Relaxed surfaces of AgAuTe4 (P2/c)

Miller indices refer to the conventional cell with roughly a = 8.9 Å, b = 4.5 Å, c = 10.2 Å, beta = 124.4°. A slab's termination, or an adsorbate's site, needn't be the most stable one. Unless it was free, the lattice is the bulk crystal's, which may come from another functional.

A (010) slab with O added as an adsorbate (4 Ag, 4 Au, 1 O and 16 Te atoms), relaxed in RPBE with the first 12 atoms held:
25
Lattice="9.1968 0 0 3.4637 8.6168 0 0 0 24.3205" pbc="T T F"
Te 2.594 0.358 6.706
Te 3.736 3.951 6.706
Ag 4.897 6.463 6.78
Te 9.894 1.79 8.251
Te 5.633 2.519 8.251
Au 4.593 0.043 8.542
Au 1.738 4.265 8.542
Te 7.132 6.105 8.767
Te 11.859 6.821 8.767
Te 8.944 4.63 10.383
Te 10.047 8.295 10.383
Ag 4.897 6.463 10.836
Ag 7.703 2.187 10.998
Te 2.594 0.328 11.421
Te 3.691 4.019 11.543
Te 0.746 1.748 13.073
Te 5.579 2.576 13.093
Au 4.558 0.061 13.297
Au 10.891 4.277 13.417
Te 6.74 6.337 13.51
Te 11.855 6.754 13.848
Ag 7.802 1.843 15.175
O 7.626 5.511 15.203
Te 9.852 8.133 15.246
Te 9.115 4.225 15.49

A (010) slab with O added as an adsorbate (4 Ag, 4 Au, 1 O and 16 Te atoms), relaxed in RPBE with the first 12 atoms held:
25
Lattice="9.1968 0 0 3.4637 8.6168 0 0 0 24.3205" pbc="T T F"
Te 2.594 0.358 6.706
Te 3.736 3.951 6.706
Ag 4.897 6.463 6.78
Te 9.894 1.79 8.251
Te 5.633 2.519 8.251
Au 4.593 0.043 8.542
Au 1.738 4.265 8.542
Te 7.132 6.105 8.767
Te 11.859 6.821 8.767
Te 8.944 4.63 10.383
Te 10.047 8.295 10.383
Ag 4.897 6.463 10.836
Ag 7.696 2.187 10.938
Te 2.634 0.333 11.518
Te 3.697 4.001 11.554
O 12.123 7.717 12.52
Te 0.753 1.822 13.057
Te 5.514 2.533 13.127
Au 10.907 4.357 13.412
Au 8.046 8.596 13.388
Te 6.992 6.1 13.51
Te 2.764 6.781 14.129
Ag 7.742 2.105 15.141
Te 8.834 4.646 15.166
Te 9.864 8.334 15.408

A (010) slab with O added as an adsorbate (4 Ag, 4 Au, 1 O and 16 Te atoms), relaxed in RPBE with the first 12 atoms held:
25
Lattice="9.1968 0 0 3.4637 8.6168 0 0 0 24.3205" pbc="T T F"
Te 2.594 0.358 6.706
Te 3.736 3.951 6.706
Ag 4.897 6.463 6.78
Te 9.894 1.79 8.251
Te 5.633 2.519 8.251
Au 4.593 0.043 8.542
Au 1.738 4.265 8.542
Te 7.132 6.105 8.767
Te 11.859 6.821 8.767
Te 8.944 4.63 10.383
Te 10.047 8.295 10.383
Ag 4.897 6.463 10.836
Ag 7.745 2.164 10.996
Te 2.567 0.352 11.462
Te 3.787 3.944 11.457
Te 0.745 1.786 13.08
Te 5.588 2.498 13.082
Au 8.056 8.586 13.247
Au 1.75 4.287 13.304
Te 2.793 6.755 13.491
Te 7.121 6.097 13.718
Te 10.05 8.155 15.034
Ag 7.926 1.735 15.329
Te 9.265 5.015 15.343
O 8.498 3.526 16.236

A (010) slab with O2H added as an adsorbate (4 Ag, 4 Au, 1 H, 2 O and 16 Te atoms), relaxed in RPBE with the first 12 atoms held:
27
Lattice="9.1968 0 0 3.4637 8.6168 0 0 0 24.3205" pbc="T T F"
Te 2.594 0.358 6.706
Te 3.736 3.951 6.706
Ag 4.897 6.463 6.78
Te 9.894 1.79 8.251
Te 5.633 2.519 8.251
Au 4.593 0.043 8.542
Au 1.738 4.265 8.542
Te 7.132 6.105 8.767
Te 11.859 6.821 8.767
Te 8.944 4.63 10.383
Te 10.047 8.295 10.383
Ag 4.897 6.463 10.836
Ag 7.724 2.173 11.046
Te 2.566 0.333 11.417
Te 3.664 4.02 11.393
Te 5.453 2.59 13.043
Te 0.75 1.753 13.085
Au 10.793 4.371 13.19
Au 4.539 0.022 13.286
Te 7.018 6.113 13.505
Te 11.661 6.989 13.463
Ag 7.662 2.26 15.093
Te 8.866 4.703 15.15
O 3.462 6.172 15.101
Te 9.912 8.428 15.227
H 5.205 6.899 15.319
O 4.342 7.12 15.757

A (010) slab with O2H added as an adsorbate (4 Ag, 4 Au, 1 H, 2 O and 16 Te atoms), relaxed in RPBE with the first 12 atoms held:
27
Lattice="9.1968 0 0 3.4637 8.6168 0 0 0 24.3205" pbc="T T F"
Te 2.594 0.358 6.706
Te 3.736 3.951 6.706
Ag 4.897 6.463 6.78
Te 9.894 1.79 8.251
Te 5.633 2.519 8.251
Au 4.593 0.043 8.542
Au 1.738 4.265 8.542
Te 7.132 6.105 8.767
Te 11.859 6.821 8.767
Te 8.944 4.63 10.383
Te 10.047 8.295 10.383
Ag 4.897 6.463 10.836
Ag 8.05 1.995 10.767
Te 2.614 0.274 11.452
Te 3.697 4.017 11.451
Te 0.783 1.742 13.044
Te 5.499 2.48 13.097
Au 10.884 4.319 13.292
Au 8.057 8.472 13.324
Te 7.02 5.967 13.559
Te 11.923 6.8 13.631
O 4.364 2.752 14.887
Ag 7.784 2.042 15.061
Te 8.903 4.566 15.149
Te 10.031 8.205 15.213
H 4.177 4.608 15.313
O 4.767 3.903 15.665

A (010) slab (4 Ag, 4 Au and 16 Te atoms), relaxed in RPBE with the first 12 atoms held:
24
Lattice="9.1968 0 0 3.4637 8.6168 0 0 0 24.3205" pbc="T T F"
Te 2.594 0.358 6.706
Te 3.736 3.951 6.706
Ag 4.897 6.463 6.78
Te 9.894 1.79 8.251
Te 5.633 2.519 8.251
Au 4.593 0.043 8.542
Au 1.738 4.265 8.542
Te 7.132 6.105 8.767
Te 11.859 6.821 8.767
Te 8.944 4.63 10.383
Te 10.047 8.295 10.383
Ag 4.897 6.463 10.836
Ag 7.761 2.157 10.985
Te 2.621 0.318 11.434
Te 3.725 3.981 11.435
Te 0.809 1.79 13.05
Te 5.529 2.507 13.065
Au 10.927 4.345 13.271
Au 8.076 8.565 13.273
Te 7.035 6.089 13.551
Te 2.773 6.821 13.552
Ag 7.771 2.143 15.051
Te 8.927 4.661 15.106
Te 10.074 8.246 15.109
